Relaxed structures from a DFT study of these cases:
- pyridine adsorbed on Si(100)-(2×1), with one H on each dimer atom
- the reaction pyridine → C5H5N* (in which the surface's Si-Si bond parts) on Si(100)-(2×1), with one H on each dimer atom

They can include metastable forms and reference structures, such as a clean host or a free molecule. Learned potentials proposed many of the starting structures, and made any amorphous part.

A slab (C5H29NSi56), relaxed in r2SCAN+rVV10 with the first 32 atoms held:
91
Lattice="10.8715 0 0 0 10.8715 0 0 0 30" pbc="T T F"
H 0.806 0.806 6.006
H 6.239 0.804 6
H 1.912 1.912 6.006
H 7.35 1.914 6
H 3.524 3.524 6.006
H 8.957 3.522 6
H 4.63 4.63 6.006
H 10.068 4.632 6
H 0.804 6.239 6
H 6.242 6.242 6.006
H 7.348 7.348 6.006
H 1.914 7.35 6
H 3.522 8.957 6
H 8.959 8.959 6.006
H 4.632 10.068 6
H 10.066 10.066 6.006
Si 0 0 6.928
Si 5.436 0 6.928
Si 2.718 2.718 6.928
Si 8.154 2.718 6.928
Si 0 5.436 6.928
Si 5.436 5.436 6.928
Si 2.718 8.154 6.928
Si 8.154 8.154 6.928
Si 4.077 1.359 8.287
Si 9.513 1.359 8.287
Si 1.359 4.077 8.287
Si 6.795 4.077 8.287
Si 4.077 6.795 8.287
Si 9.513 6.795 8.287
Si 1.359 9.513 8.287
Si 6.795 9.513 8.287
Si 8.13 0.027 9.643
Si 5.459 2.698 9.644
Si 10.846 2.742 9.643
Si 8.174 5.413 9.644
Si 2.697 5.459 9.644
Si 0.026 8.13 9.643
Si 5.413 8.175 9.644
Si 2.742 10.846 9.643
Si 1.358 1.358 10.911
Si 4.081 4.081 10.923
Si 6.791 6.791 10.923
Si 9.514 9.514 10.91
Si 6.795 1.363 11.084
Si 9.509 4.077 11.084
Si 1.363 6.795 11.084
Si 4.077 9.509 11.085
Si 0 0 12.229
Si 2.716 2.715 12.222
Si 8.157 8.156 12.222
Si 5.435 5.436 12.254
Si 5.436 0.001 12.477
Si 8.149 2.723 12.493
Si 0 5.436 12.477
Si 2.723 8.149 12.493
Si 9.589 1.283 13.722
Si 4.001 1.437 13.713
Si 1.437 4.001 13.711
Si 9.435 6.871 13.712
Si 6.872 9.435 13.711
Si 1.282 9.59 13.722
Si 6.717 4.155 13.753
Si 4.154 6.718 13.753
Si 2.213 0.51 14.934
Si 0.51 2.213 14.934
Si 10.362 8.659 14.934
Si 8.659 10.362 14.933
Si 4.916 3.216 14.954
Si 3.215 4.916 14.954
Si 7.656 5.956 14.953
Si 5.956 7.657 14.952
H 2.591 0.136 16.33
H 0.135 2.593 16.33
H 5.272 2.776 16.333
H 2.771 5.27 16.332
H 8.095 5.601 16.333
H 5.603 8.1 16.331
H 10.736 8.28 16.33
H 8.279 10.737 16.33
N 5.42 5.442 17.671
H 6.875 3.993 17.795
H 3.967 6.896 17.762
C 6.232 4.65 18.373
C 4.62 6.261 18.354
C 4.592 6.325 19.741
C 6.281 4.64 19.76
H 3.919 7.011 20.239
H 6.963 3.974 20.275
C 5.443 5.497 20.459
H 5.451 5.518 21.542

A slab (C5H29NSi56), relaxed in r2SCAN+rVV10 with the first 32 atoms held:
91
Lattice="10.8715 0 0 0 10.8715 0 0 0 30" pbc="T T F"
H 0.806 0.806 6.006
H 6.239 0.804 6
H 1.912 1.912 6.006
H 7.35 1.914 6
H 3.524 3.524 6.006
H 8.957 3.522 6
H 4.63 4.63 6.006
H 10.068 4.632 6
H 0.804 6.239 6
H 6.242 6.242 6.006
H 7.348 7.348 6.006
H 1.914 7.35 6
H 3.522 8.957 6
H 8.959 8.959 6.006
H 4.632 10.068 6
H 10.066 10.066 6.006
Si 0 0 6.928
Si 5.436 0 6.928
Si 2.718 2.718 6.928
Si 8.154 2.718 6.928
Si 0 5.436 6.928
Si 5.436 5.436 6.928
Si 2.718 8.154 6.928
Si 8.154 8.154 6.928
Si 4.077 1.359 8.287
Si 9.513 1.359 8.287
Si 1.359 4.077 8.287
Si 6.795 4.077 8.287
Si 4.077 6.795 8.287
Si 9.513 6.795 8.287
Si 1.359 9.513 8.287
Si 6.795 9.513 8.287
Si 8.129 0.025 9.64
Si 5.46 2.693 9.644
Si 10.87 2.731 9.641
Si 8.154 5.422 9.638
Si 2.697 5.459 9.645
Si 0.027 8.131 9.641
Si 5.414 8.168 9.65
Si 2.739 10.857 9.651
Si 4.082 4.077 10.921
Si 9.514 9.516 10.907
Si 1.388 1.378 10.958
Si 9.507 4.075 11.025
Si 6.768 6.776 10.955
Si 6.79 1.353 11.084
Si 1.367 6.801 11.081
Si 4.074 9.509 11.076
Si 8.142 8.166 12.22
Si 0.011 10.864 12.229
Si 2.748 2.764 12.293
Si 5.409 5.398 12.296
Si 8.187 2.716 12.436
Si 10.831 5.439 12.418
Si 2.738 8.148 12.493
Si 5.426 10.86 12.484
Si 9.58 1.269 13.703
Si 1.365 4.05 13.689
Si 6.781 4.122 13.713
Si 9.441 6.884 13.682
Si 6.86 9.424 13.732
Si 1.29 9.582 13.725
Si 4.012 1.425 13.764
Si 4.137 6.701 13.781
Si 0.479 2.224 14.912
Si 7.688 5.944 14.924
Si 10.365 8.654 14.929
Si 8.66 10.354 14.934
Si 2.185 0.514 14.951
Si 5.958 7.626 14.97
Si 5.501 2.693 15.082
Si 2.723 5.34 15.099
H 6.474 1.755 15.717
H 1.829 6.275 15.852
H 2.781 3.109 16.104
H 0.1 2.593 16.312
H 8.158 5.602 16.298
H 10.724 8.264 16.324
H 8.304 10.734 16.332
H 2.534 0.157 16.36
N 4.772 3.607 16.401
C 3.357 3.99 16.415
H 5.618 8.006 16.373
H 6.676 4.098 17.099
C 5.618 4.261 17.272
C 2.907 4.412 17.775
H 1.851 4.327 17.997
C 5.182 4.983 18.328
C 3.777 4.949 18.644
H 5.899 5.45 18.988
H 3.438 5.304 19.61

A slab (C5H29NSi56), relaxed in r2SCAN+rVV10 with the first 32 atoms held:
91
Lattice="10.8715 0 0 0 10.8715 0 0 0 30" pbc="T T F"
H 0.806 0.806 6.006
H 6.239 0.804 6
H 1.912 1.912 6.006
H 7.35 1.914 6
H 3.524 3.524 6.006
H 8.957 3.522 6
H 4.63 4.63 6.006
H 10.068 4.632 6
H 0.804 6.239 6
H 6.242 6.242 6.006
H 7.348 7.348 6.006
H 1.914 7.35 6
H 3.522 8.957 6
H 8.959 8.959 6.006
H 4.632 10.068 6
H 10.066 10.066 6.006
Si 0 0 6.928
Si 5.436 0 6.928
Si 2.718 2.718 6.928
Si 8.154 2.718 6.928
Si 0 5.436 6.928
Si 5.436 5.436 6.928
Si 2.718 8.154 6.928
Si 8.154 8.154 6.928
Si 4.077 1.359 8.287
Si 9.513 1.359 8.287
Si 1.359 4.077 8.287
Si 6.795 4.077 8.287
Si 4.077 6.795 8.287
Si 9.513 6.795 8.287
Si 1.359 9.513 8.287
Si 6.795 9.513 8.287
Si 8.13 0.027 9.643
Si 5.459 2.698 9.644
Si 10.846 2.742 9.643
Si 8.174 5.413 9.645
Si 2.698 5.459 9.644
Si 0.027 8.13 9.642
Si 5.413 8.175 9.645
Si 2.742 10.846 9.643
Si 1.358 1.358 10.912
Si 4.081 4.081 10.923
Si 6.79 6.791 10.923
Si 9.516 9.515 10.909
Si 6.795 1.364 11.085
Si 9.508 4.077 11.085
Si 1.363 6.795 11.084
Si 4.077 9.509 11.085
Si 0 0.001 12.23
Si 2.717 2.715 12.225
Si 8.158 8.157 12.22
Si 5.434 5.436 12.255
Si 5.435 0.002 12.478
Si 8.148 2.723 12.494
Si 0.001 5.435 12.477
Si 2.722 8.149 12.493
Si 9.59 1.283 13.724
Si 4.003 1.44 13.717
Si 1.439 4.001 13.712
Si 9.437 6.873 13.71
Si 6.874 9.437 13.707
Si 1.283 9.59 13.723
Si 6.715 4.154 13.755
Si 4.151 6.718 13.756
Si 2.214 0.51 14.937
Si 0.511 2.214 14.935
Si 7.657 5.959 14.949
Si 5.956 7.661 14.947
Si 10.363 8.66 14.934
Si 8.66 10.362 14.934
Si 4.915 3.219 14.963
Si 3.213 4.917 14.96
H 2.592 0.13 16.333
H 0.136 2.593 16.332
H 5.277 2.776 16.34
H 2.754 5.273 16.331
H 8.091 5.609 16.332
H 5.609 8.103 16.327
H 10.737 8.279 16.331
H 8.277 10.734 16.33
N 5.33 5.437 17.665
H 3.864 6.879 17.72
H 6.826 4.033 17.821
C 4.624 6.371 18.305
C 6.267 4.792 18.361
C 4.824 6.703 19.639
C 6.544 5.051 19.697
H 4.222 7.476 20.101
H 7.321 4.497 20.209
C 5.808 6.031 20.348
H 5.998 6.265 21.389

A slab (C5H29NSi56), relaxed in r2SCAN+rVV10 with the first 32 atoms held:
91
Lattice="10.8715 0 0 0 10.8715 0 0 0 30" pbc="T T F"
H 0.806 0.806 6.006
H 6.239 0.804 6
H 1.912 1.912 6.006
H 7.35 1.914 6
H 3.524 3.524 6.006
H 8.957 3.522 6
H 4.63 4.63 6.006
H 10.068 4.632 6
H 0.804 6.239 6
H 6.242 6.242 6.006
H 7.348 7.348 6.006
H 1.914 7.35 6
H 3.522 8.957 6
H 8.959 8.959 6.006
H 4.632 10.068 6
H 10.066 10.066 6.006
Si 0 0 6.928
Si 5.436 0 6.928
Si 2.718 2.718 6.928
Si 8.154 2.718 6.928
Si 0 5.436 6.928
Si 5.436 5.436 6.928
Si 2.718 8.154 6.928
Si 8.154 8.154 6.928
Si 4.077 1.359 8.287
Si 9.513 1.359 8.287
Si 1.359 4.077 8.287
Si 6.795 4.077 8.287
Si 4.077 6.795 8.287
Si 9.513 6.795 8.287
Si 1.359 9.513 8.287
Si 6.795 9.513 8.287
Si 8.13 0.023 9.645
Si 5.459 2.694 9.644
Si 10.849 2.741 9.644
Si 8.177 5.413 9.643
Si 2.695 5.459 9.644
Si 0.023 8.131 9.644
Si 5.412 8.179 9.644
Si 2.741 10.849 9.643
Si 1.361 1.36 10.917
Si 4.076 4.074 10.918
Si 6.795 6.796 10.916
Si 9.512 9.513 10.919
Si 6.794 1.358 11.086
Si 9.511 4.077 11.083
Si 1.359 6.795 11.084
Si 4.078 9.516 11.085
Si 0.003 0.001 12.231
Si 2.72 2.715 12.237
Si 5.437 5.435 12.228
Si 8.151 8.154 12.235
Si 5.433 0.003 12.491
Si 8.153 2.718 12.484
Si -0.001 5.435 12.484
Si 2.717 8.157 12.482
Si 9.59 1.282 13.721
Si 4.003 1.44 13.737
Si 1.433 4 13.725
Si 6.714 4.152 13.723
Si 4.152 6.718 13.716
Si 9.438 6.872 13.724
Si 6.869 9.438 13.73
Si 1.285 9.592 13.727
Si 0.506 2.209 14.945
Si 3.223 4.934 14.937
Si 7.648 5.939 14.938
Si 5.943 7.638 14.936
Si 10.365 8.663 14.941
Si 8.663 10.365 14.939
Si 2.213 0.508 14.951
Si 4.926 3.235 14.952
H 2.584 0.128 16.347
H 0.122 2.587 16.339
H 5.29 2.872 16.349
H 2.844 5.32 16.33
H 8.021 5.564 16.336
H 5.558 7.989 16.335
H 10.74 8.286 16.338
H 8.301 10.749 16.33
H 5.05 9.872 17.833
N 5.983 0.83 17.92
H 7.084 2.559 18.099
C 5.944 10.392 18.165
C 7.068 1.494 18.319
C 6.964 9.697 18.804
C 8.138 0.897 18.975
H 6.879 8.63 18.966
C 8.084 10.403 19.222
H 8.994 1.489 19.275
H 8.901 9.899 19.724

A slab (C5H29NSi56), relaxed in r2SCAN+rVV10 with the first 32 atoms held:
91
Lattice="10.8715 0 0 0 10.8715 0 0 0 30" pbc="T T F"
H 0.806 0.806 6.006
H 6.239 0.804 6
H 1.912 1.912 6.006
H 7.35 1.914 6
H 3.524 3.524 6.006
H 8.957 3.522 6
H 4.63 4.63 6.006
H 10.068 4.632 6
H 0.804 6.239 6
H 6.242 6.242 6.006
H 7.348 7.348 6.006
H 1.914 7.35 6
H 3.522 8.957 6
H 8.959 8.959 6.006
H 4.632 10.068 6
H 10.066 10.066 6.006
Si 0 0 6.928
Si 5.436 0 6.928
Si 2.718 2.718 6.928
Si 8.154 2.718 6.928
Si 0 5.436 6.928
Si 5.436 5.436 6.928
Si 2.718 8.154 6.928
Si 8.154 8.154 6.928
Si 4.077 1.359 8.287
Si 9.513 1.359 8.287
Si 1.359 4.077 8.287
Si 6.795 4.077 8.287
Si 4.077 6.795 8.287
Si 9.513 6.795 8.287
Si 1.359 9.513 8.287
Si 6.795 9.513 8.287
Si 8.13 0.023 9.644
Si 5.459 2.695 9.644
Si 10.848 2.741 9.643
Si 8.177 5.413 9.643
Si 2.695 5.459 9.644
Si 0.023 8.131 9.644
Si 5.413 8.178 9.643
Si 2.742 10.849 9.643
Si 1.359 1.359 10.916
Si 4.077 4.077 10.919
Si 6.795 6.797 10.916
Si 9.512 9.513 10.919
Si 6.795 1.359 11.086
Si 9.511 4.075 11.083
Si 1.359 6.794 11.084
Si 4.08 9.515 11.084
Si 10.87 0.003 12.232
Si 2.717 2.716 12.234
Si 5.438 5.438 12.231
Si 8.153 8.154 12.235
Si 5.438 0 12.489
Si 8.155 2.717 12.488
Si 10.87 5.433 12.483
Si 2.72 8.156 12.481
Si 9.588 1.279 13.73
Si 4.001 1.436 13.728
Si 1.432 3.999 13.724
Si 6.717 4.154 13.723
Si 4.153 6.721 13.722
Si 9.437 6.868 13.724
Si 6.877 9.439 13.733
Si 1.283 9.589 13.719
Si 2.208 0.507 14.94
Si 0.505 2.211 14.947
Si 4.924 3.233 14.937
Si 3.222 4.932 14.937
Si 7.646 5.941 14.944
Si 5.944 7.646 14.942
Si 10.37 8.657 14.938
Si 8.671 10.359 14.953
H 2.578 0.12 16.334
H 0.132 2.588 16.343
H 5.293 2.88 16.332
H 2.848 5.308 16.334
H 8.021 5.564 16.341
H 5.564 8.019 16.34
H 10.755 8.276 16.33
H 8.32 10.737 16.35
H 6.182 10.599 17.49
C 6.022 0.684 17.982
N 7.068 1.511 18.01
H 3.972 0.276 18.48
C 4.784 0.991 18.534
C 6.895 2.696 18.599
H 7.758 3.355 18.607
C 4.617 2.228 19.14
C 5.696 3.101 19.173
H 3.665 2.507 19.574
H 5.614 4.079 19.631

A slab (C5H29NSi56), relaxed in r2SCAN+rVV10 with the first 32 atoms held:
91
Lattice="10.8715 0 0 0 10.8715 0 0 0 30" pbc="T T F"
H 0.806 0.806 6.006
H 6.239 0.804 6
H 1.912 1.912 6.006
H 7.35 1.914 6
H 3.524 3.524 6.006
H 8.957 3.522 6
H 4.63 4.63 6.006
H 10.068 4.632 6
H 0.804 6.239 6
H 6.242 6.242 6.006
H 7.348 7.348 6.006
H 1.914 7.35 6
H 3.522 8.957 6
H 8.959 8.959 6.006
H 4.632 10.068 6
H 10.066 10.066 6.006
Si 0 0 6.928
Si 5.436 0 6.928
Si 2.718 2.718 6.928
Si 8.154 2.718 6.928
Si 0 5.436 6.928
Si 5.436 5.436 6.928
Si 2.718 8.154 6.928
Si 8.154 8.154 6.928
Si 4.077 1.359 8.287
Si 9.513 1.359 8.287
Si 1.359 4.077 8.287
Si 6.795 4.077 8.287
Si 4.077 6.795 8.287
Si 9.513 6.795 8.287
Si 1.359 9.513 8.287
Si 6.795 9.513 8.287
Si 8.131 0.024 9.644
Si 5.459 2.696 9.643
Si 10.848 2.741 9.644
Si 8.176 5.413 9.644
Si 2.694 5.461 9.644
Si 0.025 8.131 9.643
Si 5.413 8.177 9.644
Si 2.741 10.847 9.644
Si 1.359 1.357 10.917
Si 4.078 4.08 10.916
Si 6.794 6.794 10.92
Si 9.516 9.513 10.916
Si 6.794 1.361 11.083
Si 9.512 4.078 11.084
Si 1.359 6.797 11.085
Si 4.076 9.511 11.086
Si 0.001 0 12.236
Si 2.718 2.718 12.227
Si 5.432 5.439 12.238
Si 8.158 8.153 12.229
Si 5.437 0 12.481
Si 8.152 2.72 12.485
Si 0 5.438 12.484
Si 2.719 8.153 12.491
Si 9.586 1.282 13.725
Si 4.003 1.438 13.719
Si 1.438 4.002 13.716
Si 6.717 4.156 13.727
Si 4.148 6.716 13.737
Si 9.437 6.872 13.727
Si 6.873 9.435 13.716
Si 1.283 9.589 13.732
Si 2.208 0.521 14.935
Si 0.503 2.219 14.936
Si 4.925 3.228 14.941
Si 7.643 5.948 14.944
Si 5.943 7.653 14.939
Si 10.363 8.662 14.949
Si 8.658 10.364 14.942
Si 3.217 4.925 14.953
H 2.587 0.172 16.336
H 0.133 2.593 16.334
H 5.304 2.843 16.335
H 2.823 5.288 16.342
H 8.02 5.572 16.341
H 5.585 8.057 16.326
H 10.737 8.284 16.345
H 8.274 10.742 16.336
H 2.342 9.025 17.617
N 3.295 7.261 18.07
C 3.237 8.593 18.055
H 4.14 10.49 18.507
H 4.417 5.616 18.589
C 4.385 6.703 18.599
C 4.241 9.413 18.557
C 5.439 7.432 19.138
C 5.364 8.818 19.115
H 6.168 9.422 19.517
H 6.298 6.922 19.555

A slab (C5H29NSi56), relaxed in r2SCAN+rVV10 with the first 32 atoms held:
91
Lattice="10.8715 0 0 0 10.8715 0 0 0 30" pbc="T T F"
H 0.806 0.806 6.005
H 6.239 0.804 6
H 1.912 1.912 6.005
H 7.35 1.914 6
H 3.524 3.524 6.005
H 8.957 3.522 6
H 4.63 4.63 6.005
H 10.068 4.632 6
H 0.804 6.239 6
H 6.242 6.242 6.005
H 7.348 7.348 6.005
H 1.914 7.35 6
H 3.522 8.957 6
H 8.959 8.959 6.005
H 4.632 10.068 6
H 10.066 10.066 6.005
Si 0 0 6.928
Si 5.436 0 6.928
Si 2.718 2.718 6.928
Si 8.154 2.718 6.928
Si 0 5.436 6.928
Si 5.436 5.436 6.928
Si 2.718 8.154 6.928
Si 8.154 8.154 6.928
Si 4.077 1.359 8.287
Si 9.513 1.359 8.287
Si 1.359 4.077 8.287
Si 6.795 4.077 8.287
Si 4.077 6.795 8.287
Si 9.513 6.795 8.287
Si 1.359 9.513 8.287
Si 6.795 9.513 8.287
Si 8.132 0.023 9.644
Si 5.461 2.696 9.643
Si 10.858 2.737 9.643
Si 8.165 5.417 9.644
Si 2.692 5.462 9.644
Si 0.025 8.13 9.643
Si 5.418 8.166 9.644
Si 2.737 10.857 9.643
Si 1.372 1.371 10.938
Si 4.078 4.081 10.914
Si 6.779 6.779 10.945
Si 9.515 9.512 10.916
Si 6.797 1.361 11.083
Si 9.513 4.078 11.059
Si 1.358 6.797 11.089
Si 4.076 9.51 11.059
Si 0.002 0.003 12.235
Si 8.157 8.149 12.231
Si 2.741 2.74 12.255
Si 5.407 5.417 12.275
Si 8.167 2.728 12.467
Si 10.854 5.43 12.47
Si 2.725 8.169 12.473
Si 5.431 10.857 12.459
Si 9.587 1.286 13.723
Si 4.001 1.412 13.713
Si 1.414 4 13.713
Si 6.738 4.154 13.729
Si 4.144 6.745 13.742
Si 9.431 6.865 13.73
Si 6.874 9.439 13.709
Si 1.282 9.589 13.725
Si 2.208 0.505 14.949
Si 0.503 2.208 14.946
Si 10.362 8.66 14.94
Si 8.66 10.363 14.934
Si 7.643 5.949 14.966
Si 5.951 7.667 14.952
Si 5.403 2.742 15.057
Si 2.789 5.342 15.059
H 6.369 1.78 15.666
H 1.84 6.254 15.769
H 2.592 0.133 16.344
H 0.124 2.589 16.34
H 5.603 8.099 16.335
H 10.734 8.292 16.338
H 8.281 10.734 16.33
H 8.022 5.572 16.36
N 4.654 3.466 16.471
C 3.608 4.507 16.576
H 2.738 4.009 17.055
H 3.88 6.639 17.29
C 4.085 5.598 17.507
H 5.581 2.066 17.738
C 5.106 3.04 17.715
C 4.716 5.216 18.63
C 5.055 3.831 18.813
H 5.036 5.945 19.366
H 5.425 3.458 19.756
